Relaxed structures: P63/mmc BN(0001) on C2/m In2Si2O7(110)

9 cells of BN(0001) on 2 of In2Si2O7(110), with [4-510] along [1-12]; the film is strained by +4.3% and −0.3% in the plane and +0.6% along its normal. The learned potential PET-MAD placed the film on the substrate, for up to three pairs of terminations. DFT then relaxed up to 6 Å on each side of the interface, with the rest of the substrate held and the rest of the film rigid, and the same atoms of each slab alone.

The interface (54 B, 16 In, 54 N, 56 O and 16 Si atoms), relaxed in r2SCAN+rVV10:
196
Lattice="3.9699 5.3919 0 -5.4384 5.3919 0 0 0 53.76" pbc="T T F"
O -0.419 2.636 7.21
O -1.153 8.028 7.21
O -2.793 5.769 7.432
O 1.911 5.769 7.432
In -3.733 4 7.896
In 0.971 4 7.896
Si -1.315 1.642 8.149
Si -2.049 7.034 8.149
O -2.417 2.641 8.903
O -3.151 8.033 8.903
O -0.352 1.056 9.331
O -1.087 6.448 9.331
O 0.311 4.264 9.856
O -0.423 9.656 9.856
Si -5.269 5.473 10.511
Si -0.565 5.473 10.511
In -2.938 2.989 10.968
In 1.766 2.989 10.968
O -1.833 4.825 11.297
O 2.871 4.825 11.297
O -4.372 6.442 11.471
O 0.332 6.442 11.471
O -1.518 2.233 12.521
O 0.599 3.912 12.528
O -2.252 7.625 12.521
O -0.136 9.304 12.528
In -2.937 5.667 12.956
In 1.767 5.667 12.956
Si -0.596 3.252 13.406
Si -1.33 8.644 13.406
O -1.518 4.385 14.139
O 3.186 4.385 14.139
O 0.149 2.394 14.548
O -0.585 7.785 14.548
O -3.622 5.794 14.958
O 1.082 5.794 14.958
Si 0.894 1.535 15.69
Si 0.16 6.927 15.69
In -2.203 4.512 16.141
In 2.501 4.512 16.141
O -0.3 0.875 16.569
O 1.817 2.554 16.576
O -1.034 6.267 16.569
O 1.082 7.946 16.576
O -0.784 3.732 17.701
O -3.371 5.412 17.707
O 1.333 5.412 17.707
O -1.518 9.124 17.701
In -1.468 1.774 18.135
In -2.203 7.166 18.135
Si -4.566 4.751 18.586
Si 0.138 4.751 18.586
O -0.049 0.493 19.318
O -0.784 5.885 19.318
O -3.821 3.893 19.728
O 0.883 3.893 19.728
O -2.888 7.293 20.137
O 1.817 7.293 20.137
Si 1.629 3.034 20.87
Si 0.894 8.426 20.87
In -1.468 6.011 21.32
In 3.236 6.011 21.32
O 0.434 2.374 21.748
O -0.3 7.766 21.748
O -2.153 4.053 21.755
O 2.551 4.053 21.755
O -4.735 5.242 22.788
O -0.034 5.242 22.799
O -2.566 6.864 22.973
O 2.127 6.867 22.972
In -0.719 3.296 23.306
In -1.446 8.689 23.31
Si -3.829 6.201 23.751
Si 0.867 6.208 23.76
O 0.727 1.998 24.434
O -0.01 7.395 24.453
O -3.293 5.19 24.893
O 1.403 5.202 24.909
O -1.23 3.635 25.366
O -1.958 9.037 25.363
Si -2.343 4.637 26.093
Si 2.367 4.638 26.094
In 0.073 2.282 26.396
In -0.675 7.687 26.423
O -1.631 5.915 26.814
O 3.089 5.91 26.814
O -3.243 3.662 27.044
O 1.466 3.656 27.035
N -0.791 7.912 29.676
N -0.41 1.33 29.803
B 0.678 2.322 29.838
N -2.224 3.119 29.829
N 0.302 3.724 29.85
N 2.84 4.323 29.801
B 1.396 4.711 29.8
N -4.04 4.921 29.808
B -2.949 5.908 29.821
N 1.024 6.118 29.779
B -0.421 6.499 29.779
B 2.114 7.109 29.802
N -3.32 7.316 29.807
B -2.238 8.312 29.766
B 0.308 8.912 29.752
B -1.509 10.704 29.791
B -1.139 4.114 29.855
N -1.51 5.518 29.855
B -0.383 1.285 33.083
N 0.707 2.275 33.082
B -2.196 3.083 33.081
B 0.335 3.68 33.081
N -1.107 4.074 33.084
B 2.866 4.281 33.079
N 1.423 4.673 33.083
B -4.01 4.879 33.079
B -1.479 5.479 33.081
N -2.921 5.87 33.084
B 1.055 6.079 33.082
N -0.388 6.469 33.081
N 2.145 7.069 33.081
B -3.289 7.276 33.081
B -0.758 7.875 33.083
N -2.2 8.268 33.08
N 0.331 8.865 33.082
N -1.482 10.663 33.083
N -0.431 1.338 36.339
B 0.659 2.328 36.339
N -2.244 3.135 36.339
N 0.288 3.734 36.339
B -1.154 4.126 36.339
N 2.819 4.333 36.339
B 1.377 4.725 36.339
N -4.057 4.932 36.339
B 3.909 5.324 36.339
N -1.525 5.531 36.339
B -2.967 5.923 36.339
N 1.007 6.13 36.339
B -0.435 6.522 36.339
B 2.097 7.121 36.339
N -3.338 7.329 36.339
N -0.806 7.928 36.339
B -2.248 8.319 36.339
B 0.284 8.918 36.339
B -0.427 1.329 39.591
N 0.663 2.32 39.592
B -2.24 3.127 39.591
B 0.292 3.726 39.591
N -1.15 4.117 39.592
B 2.824 4.325 39.591
N 1.382 4.717 39.592
B -4.053 4.924 39.591
N 3.914 5.316 39.592
B -1.521 5.523 39.591
N -2.963 5.915 39.592
B 1.011 6.122 39.591
N -0.431 6.514 39.592
N 2.101 7.113 39.592
B -3.334 7.321 39.591
B -0.802 7.92 39.591
N -2.244 8.311 39.592
N 0.288 8.91 39.592
N -0.435 1.35 42.981
B 0.654 2.341 42.982
N -2.248 3.147 42.981
N 0.284 3.746 42.981
B -1.159 4.138 42.982
N 2.816 4.345 42.981
B 1.373 4.737 42.982
N -4.06 4.944 42.981
B 3.905 5.336 42.982
N -1.529 5.543 42.981
B -2.972 5.935 42.982
N 1.003 6.143 42.981
B -0.44 6.534 42.982
B 2.092 7.133 42.982
N -3.341 7.341 42.981
N -0.809 7.94 42.981
B -2.253 8.332 42.982
B 0.279 8.931 42.982
B -0.432 1.323 46.351
N 0.658 2.315 46.353
B -2.245 3.121 46.351
B 0.287 3.72 46.351
N -1.155 4.112 46.353
B 2.819 4.319 46.351
N 1.377 4.711 46.353
B -4.058 4.918 46.351
N 3.909 5.31 46.353
B -1.526 5.517 46.351
N -2.968 5.91 46.353
B 1.006 6.116 46.351
N -0.436 6.509 46.353
N 2.096 7.108 46.353
B -3.338 7.314 46.351
B -0.807 7.914 46.351
N -2.249 8.306 46.353
N 0.283 8.905 46.353

The strained slab of P63/mmc BN(0001) alone (54 B and 54 N atoms), relaxed in r2SCAN+rVV10:
108
Lattice="3.9699 5.3919 0 -5.4384 5.3919 0 0 0 30.24" pbc="T T F"
N -0.368 1.309 6.733
B 0.722 2.3 6.736
N -2.18 3.105 6.734
N 0.352 3.706 6.734
B -1.091 4.097 6.735
N 2.883 4.305 6.733
B 1.441 4.696 6.736
N -3.993 4.904 6.734
N -1.461 5.502 6.733
B -2.903 5.895 6.736
N 1.071 6.101 6.734
B -0.371 6.494 6.735
B 2.16 7.092 6.736
N -3.274 7.3 6.734
N -0.743 7.899 6.734
B -2.184 8.291 6.735
B 0.347 8.89 6.735
B -1.465 10.688 6.735
B -0.361 1.28 10.1
N 0.727 2.271 10.101
B -2.174 3.077 10.1
B 0.358 3.676 10.1
N -1.084 4.068 10.1
B 2.89 4.276 10.099
N 1.447 4.667 10.1
B -3.986 4.875 10.1
B -1.455 5.474 10.099
N -2.898 5.866 10.101
B 1.077 6.073 10.1
N -0.366 6.465 10.1
N 2.166 7.064 10.1
B -3.268 7.271 10.099
B -0.735 7.87 10.1
N -2.178 8.262 10.1
N 0.354 8.862 10.1
N -1.459 10.659 10.1
N -0.37 1.301 13.493
B 0.719 2.291 13.493
N -2.183 3.098 13.493
N 0.349 3.697 13.493
B -1.093 4.089 13.493
N 2.88 4.296 13.493
B 1.438 4.688 13.493
N -3.996 4.895 13.493
N -1.464 5.494 13.493
B -2.906 5.886 13.493
N 1.067 6.093 13.493
B -0.374 6.485 13.493
B 2.157 7.084 13.493
N -3.277 7.292 13.493
N -0.745 7.891 13.493
B -2.187 8.282 13.493
B 0.345 8.882 13.493
B -1.468 10.679 13.493
B -0.366 1.292 16.745
N 0.724 2.283 16.746
B -2.179 3.09 16.745
B 0.353 3.689 16.745
N -1.089 4.08 16.746
B 2.885 4.288 16.745
N 1.443 4.68 16.746
B -3.992 4.887 16.745
B -1.46 5.486 16.745
N -2.902 5.878 16.746
B 1.072 6.085 16.745
N -0.37 6.477 16.746
N 2.162 7.076 16.746
B -3.273 7.283 16.745
B -0.741 7.883 16.745
N -2.183 8.274 16.746
N 0.349 8.873 16.746
N -1.464 10.671 16.746
N -0.374 1.313 20.135
B 0.715 2.304 20.136
N -2.187 3.11 20.135
N 0.345 3.709 20.135
B -1.098 4.101 20.136
N 2.877 4.308 20.135
B 1.434 4.7 20.136
N -3.999 4.907 20.135
N -1.468 5.506 20.135
B -2.911 5.898 20.136
N 1.064 6.106 20.135
B -0.379 6.497 20.136
B 2.153 7.097 20.136
N -3.28 7.304 20.135
N -0.749 7.903 20.135
B -2.192 8.295 20.136
B 0.34 8.894 20.136
B -1.473 10.691 20.136
B -0.371 1.286 23.505
N 0.718 2.278 23.507
B -2.184 3.084 23.505
B 0.348 3.683 23.505
N -1.094 4.075 23.507
B 2.88 4.282 23.505
N 1.438 4.674 23.507
B -3.997 4.881 23.505
B -1.465 5.48 23.505
N -2.907 5.873 23.507
B 1.067 6.079 23.505
N -0.375 6.472 23.507
N 2.156 7.071 23.507
B -3.278 7.277 23.505
B -0.746 7.877 23.505
N -2.188 8.269 23.507
N 0.344 8.868 23.507
N -1.469 10.665 23.507
